Relaxed surfaces of SeTe3Hg4 (I-42m)

Miller indices refer to the conventional cell with roughly a = 6.4 Å, c = 12.8 Å. A slab's termination, or an adsorbate's site, needn't be the most stable one. Unless it was free, the lattice is the bulk crystal's, which may come from another functional.

A (001) slab (8 Hg, 2 Se and 6 Te atoms), relaxed in r2SCAN+rVV10 with the first 6 atoms held:
16
Lattice="6.4343 0 0 0 6.4343 0 0 0 27.1051" pbc="T T F"
Te 3.217 0 11.897
Te 0 3.217 11.897
Hg 4.763 1.672 13.553
Hg 1.672 4.763 13.553
Te 0 0 15.108
Se 3.217 3.217 15.108
Hg 4.886 1.548 8.466
Te 3.031 3.403 8.51
Se 0.187 6.247 8.671
Hg 1.588 1.582 10.217
Hg 4.853 4.846 10.217
Hg 1.666 1.66 16.691
Hg 4.774 4.768 16.691
Te 3.473 0.244 18.404
Te 6.19 2.961 18.404
Hg 1.579 4.856 18.541

A (001) slab (8 Hg, 2 Se and 6 Te atoms), relaxed in r2SCAN+rVV10 with the first 8 atoms held:
16
Lattice="6.4343 0 0 0 6.4343 0 0 0 25.4496" pbc="T T F"
Se 0 0 10.341
Te 3.217 3.217 10.341
Hg 1.546 1.546 11.897
Hg 4.889 4.889 11.897
Te 3.217 0 13.553
Te 0 3.217 13.553
Hg 4.763 1.672 15.208
Hg 1.672 4.763 15.208
Te 3.217 0 7.13
Te 0 3.217 7.13
Hg 4.892 1.543 8.665
Hg 1.543 4.892 8.665
Te 0 0 16.84
Se 3.217 3.217 16.806
Hg 1.677 1.677 18.368
Hg 4.757 4.757 18.368

A (110) slab (12 Hg, 3 Se and 9 Te atoms), relaxed in r2SCAN+rVV10 with the first 8 atoms held:
24
Lattice="7.8708 0 0 -2.6108 7.4252 0 0 0 25.7235" pbc="T T F"
Te 0 0 11.68
Hg 0.097 2.828 11.68
Se 2.63 3.713 11.68
Hg 2.624 6.395 11.68
Hg 3.9 2.813 13.865
Te 3.935 0 13.955
Te -1.305 3.713 13.955
Hg -1.341 6.526 14.044
Te 2.727 3.644 6.899
Se -2.567 7.394 6.991
Hg 0.336 2.474 7.689
Hg 3.038 6.287 7.689
Hg -1.409 6.574 9.217
Te 3.875 0.046 9.448
Hg 3.783 2.896 9.378
Te 6.502 3.754 9.448
Te 2.529 3.784 16.122
Se 7.783 0.062 16.168
Hg -0.138 2.778 16.392
Hg 2.594 6.634 16.392
Hg -1.049 6.319 17.826
Hg 4.239 2.572 17.905
Te -1.261 3.708 18.765
Te 1.344 7.385 18.765

A (102) slab (20 Hg, 5 Se and 15 Te atoms), relaxed in r2SCAN+rVV10:
40
Lattice="6.4343 0 0 0 18.1823 0 0 0 23.5107" pbc="T T F"
Te 3.175 2.176 6.941
Te 3.286 6.893 6.949
Te 3.221 15.955 6.954
Se 3.243 11.328 7.131
Hg 2.006 4.571 7.715
Hg 1.955 9.16 7.827
Hg 2.08 13.568 7.758
Hg 1.797 18.138 7.916
Hg 4.766 2.182 9.225
Hg 4.655 15.986 9.35
Hg 4.576 6.805 9.428
Hg 4.607 11.387 9.399
Te 6.301 13.66 9.444
Te 6.308 4.545 9.484
Te 6.282 9.088 9.582
Se 6.269 18.158 9.603
Te 3.187 2.267 11.659
Hg 1.615 4.604 11.717
Hg 1.475 13.586 11.732
Hg 1.475 0.042 11.778
Se 3.154 6.814 11.755
Hg 1.615 9.024 11.794
Te 3.124 15.905 11.755
Te 3.187 11.361 11.852
Te 6.282 4.54 13.928
Se 6.269 13.653 13.908
Te 6.308 9.084 14.027
Hg 4.607 2.241 14.111
Hg 4.576 6.824 14.083
Te 6.301 18.151 14.067
Hg 4.655 15.824 14.161
Hg 4.766 11.446 14.285
Hg 1.797 13.673 15.595
Hg 1.955 4.469 15.684
Hg 2.08 0.061 15.753
Hg 2.006 9.058 15.795
Se 3.243 2.3 16.38
Te 3.286 6.735 16.562
Te 3.175 11.452 16.569
Te 3.221 15.856 16.556

A (103) slab (24 Hg, 6 Se and 18 Te atoms), relaxed in r2SCAN+rVV10 with the first 18 atoms held:
48
Lattice="12.0312 0 0 3.4411 12.4 0 0 0 24.9538" pbc="T T F"
Te 9.444 4.057 10.695
Te 11.165 10.257 10.695
Hg 12.082 4.929 11.147
Hg 13.803 11.129 11.147
Se 1.708 2.865 11.586
Se 3.428 9.065 11.586
Hg 4.192 3.78 12.025
Hg 5.912 9.98 12.025
Te 6.003 1.673 12.477
Te 7.724 7.873 12.477
Hg 8.574 2.694 12.999
Hg 10.294 8.894 12.999
Te 10.298 0.481 13.368
Te 12.019 6.681 13.368
Hg 0.885 1.489 13.737
Hg 2.606 7.689 13.737
Te 4.282 5.489 14.259
Te 6.003 11.689 14.259
Te 2.402 3.081 7.057
Hg 4.805 2.304 7.753
Se 6.898 0.945 7.952
Se 8.627 7.371 7.989
Te 11.096 0.004 8.734
Te 12.892 6.144 8.694
Hg 7.584 9.468 8.704
Hg 1.135 1.787 9.087
Hg 9.073 1.84 9.114
Hg 10.958 7.988 9.132
Te 5.092 5.071 9.637
Te 6.597 11.639 9.795
Hg 3.13 7.006 9.981
Hg 7.539 6.156 10.226
Hg 9.31 12.377 10.253
Hg 6.996 6.269 14.708
Hg 5.267 0.207 14.754
Se 10.596 10.644 15.047
Hg 11.131 4.641 15.056
Se 8.531 4.175 15.225
Hg 3.28 3.501 15.874
Hg 5.034 9.665 15.912
Hg 13.573 11.665 15.951
Te 14.428 9.046 16.206
Hg 8.861 9.321 16.19
Te 12.717 2.8 16.291
Hg 7.668 2.002 17.046
Te 4.991 1.678 17.125
Te 6.863 7.905 17.114
Te 9.893 0.972 18.038

A (001) slab (8 Hg, 2 Se and 6 Te atoms), relaxed in RPBE with the first 10 atoms held:
16
Lattice="6.659 0 0 0 6.659 0 0 0 27.559" pbc="T T F"
Hg 1.604 1.604 10.36
Hg 5.055 5.055 10.36
Te 3.329 0 12.07
Te 0 3.329 12.07
Hg 4.934 1.725 13.779
Hg 1.725 4.934 13.779
Te 0 0 15.395
Se 3.329 3.329 15.395
Hg 1.725 1.725 17.01
Hg 4.934 4.934 17.01
Hg 1.614 5.045 8.436
Te 3.489 3.17 8.622
Se 6.514 0.145 8.722
Te 0.214 3.546 18.783
Te 3.113 6.445 18.783
Hg 5.032 1.627 19.053

A (001) slab with C added as an adsorbate (1 C, 8 Hg, 2 Se and 6 Te atoms), relaxed in RPBE with the first 11 atoms held:
17
Lattice="6.659 0 0 0 6.659 0 0 0 27.559" pbc="T T F"
Hg 5.032 1.627 7.256
Te 0.214 3.546 7.526
Te 3.113 6.445 7.526
Hg 1.725 1.725 9.299
Hg 4.934 4.934 9.299
Te 0 0 10.914
Se 3.329 3.329 10.914
Hg 4.934 1.725 12.529
Hg 1.725 4.934 12.529
Te 3.329 0 14.239
Te 0 3.329 14.239
Hg 5.208 5.187 15.776
Hg 1.922 1.801 16.224
Te 5.647 5.442 18.593
Se 1.537 2.856 18.855
C 0.376 4.114 19.074
Hg 4.253 1.584 22.765

A (001) slab with C added as an adsorbate (1 C, 8 Hg, 2 Se and 6 Te atoms), relaxed in RPBE with the first 13 atoms held:
17
Lattice="6.659 0 0 0 6.659 0 0 0 27.559" pbc="T T F"
Hg 1.614 5.045 7.186
Te 3.489 3.17 7.372
Se 6.514 0.145 7.472
Hg 1.604 1.604 9.11
Hg 5.055 5.055 9.11
Te 3.329 0 10.82
Te 0 3.329 10.82
Hg 4.934 1.725 12.529
Hg 1.725 4.934 12.529
Te 0 0 14.145
Se 3.329 3.329 14.145
Hg 1.725 1.725 15.76
Hg 4.934 4.934 15.76
Te 2.023 1.95 18.604
Te 4.709 4.636 18.604
C 3.381 3.278 19.107
Hg 0.761 5.898 22.932

A (001) slab with C added as an adsorbate (1 C, 8 Hg, 2 Se and 6 Te atoms), relaxed in RPBE with the first 11 atoms held:
17
Lattice="6.659 0 0 0 6.659 0 0 0 27.559" pbc="T T F"
Hg 5.032 1.627 7.256
Te 0.214 3.546 7.526
Te 3.113 6.445 7.526
Hg 1.725 1.725 9.299
Hg 4.934 4.934 9.299
Te 0 0 10.914
Se 3.329 3.329 10.914
Hg 4.934 1.725 12.529
Hg 1.725 4.934 12.529
Te 3.329 0 14.239
Te 0 3.329 14.239
Hg 4.609 4.648 15.696
Hg 1.464 1.44 16.21
Te 4.068 3.224 18.001
Se 0.634 1.162 18.906
Hg 2.445 4.992 19.14
C 1.186 6.506 19.904
